Relaxed structures: R-3m TlBiS2(0001) on R-3m GeSb2Te4(0001)

2 cells of TlBiS2(0001) on 2 of GeSb2Te4(0001), with [11-20] along [1-210]; the film is strained by +3.9% and +3.9% in the plane and −4.5% along its normal. The learned potential PET-MAD placed the film on the substrate, for up to three pairs of terminations. DFT then relaxed up to 6 Å on each side of the interface, with the rest of the substrate held and the rest of the film rigid, and the same atoms of each slab alone.

The interface (6 Bi, 4 Ge, 12 S, 8 Sb, 16 Te and 6 Tl atoms), relaxed in r2SCAN+rVV10:
52
Lattice="4.2598 0 0 0 7.3783 0 0 0 61.44" pbc="T T F"
Te 0.002 2.46 6.924
Te 2.132 6.149 6.924
Sb 2.136 1.232 8.623
Sb 0.006 4.921 8.623
Te 0.001 0.002 10.633
Te 2.131 3.692 10.633
Ge 0 2.459 12.29
Ge 2.13 6.149 12.29
Te 2.13 1.23 13.979
Te 0 4.919 13.979
Sb 0 0 15.987
Sb 2.13 3.689 15.987
Te 0 2.459 17.687
Te 2.13 6.149 17.687
Te 2.13 1.23 20.643
Te 0 4.919 20.643
Sb 0 0 22.343
Sb 2.13 3.689 22.343
Te 0 2.459 24.351
Te 2.13 6.149 24.351
Ge 2.13 1.23 26.04
Ge 0 4.919 26.04
Te 4.259 0.023 27.713
Te 2.129 3.679 27.741
Sb 2.128 6.175 29.675
Sb 4.259 2.463 29.763
Te 4.258 4.987 31.408
Te 2.129 1.19 31.459
Tl 2.124 3.741 33.869
S 4.253 2.529 35.569
S 2.122 6.05 35.622
Bi 2.122 1.256 37.09
Bi 4.253 4.929 37.065
S 4.253 0.066 38.557
S 2.123 3.593 38.589
Tl 4.254 2.447 40.582
Tl 2.124 6.136 40.582
S 2.12 1.218 42.599
S 4.25 4.907 42.599
Bi 2.121 3.679 44.091
Bi 4.251 7.368 44.091
S 4.252 2.448 45.584
S 2.122 6.137 45.584
Tl 2.124 1.218 47.6
Tl 4.254 4.907 47.6
S 2.123 3.838 49.629
S 4.251 7.218 49.712
Bi 2.117 6.086 51.149
Bi 4.252 2.455 51.179
S 2.124 1.381 52.604
S 4.253 4.742 52.701
Tl 2.127 3.596 54.506

The strained slab of R-3m TlBiS2(0001) alone (6 Bi, 12 S and 6 Tl atoms), relaxed in r2SCAN+rVV10:
24
Lattice="4.2598 0 0 0 7.3783 0 0 0 34.56" pbc="T T F"
Tl 2.123 3.766 6.932
S 4.251 2.589 8.689
S 2.122 5.992 8.777
Bi 4.25 4.91 10.211
Bi 2.123 1.276 10.258
S 4.251 0.103 11.69
S 2.122 3.556 11.745
Tl 4.255 2.447 13.769
Tl 2.125 6.136 13.769
S 2.122 1.218 15.785
S 4.252 4.907 15.785
Bi 2.123 3.679 17.278
Bi 4.253 7.368 17.278
S 4.253 2.448 18.77
S 2.123 6.137 18.77
Tl 2.125 1.218 20.787
Tl 4.255 4.907 20.787
S 2.124 3.838 22.816
S 4.252 7.218 22.899
Bi 2.118 6.086 24.336
Bi 4.253 2.455 24.365
S 2.126 1.381 25.791
S 4.254 4.742 25.887
Tl 2.128 3.596 27.692
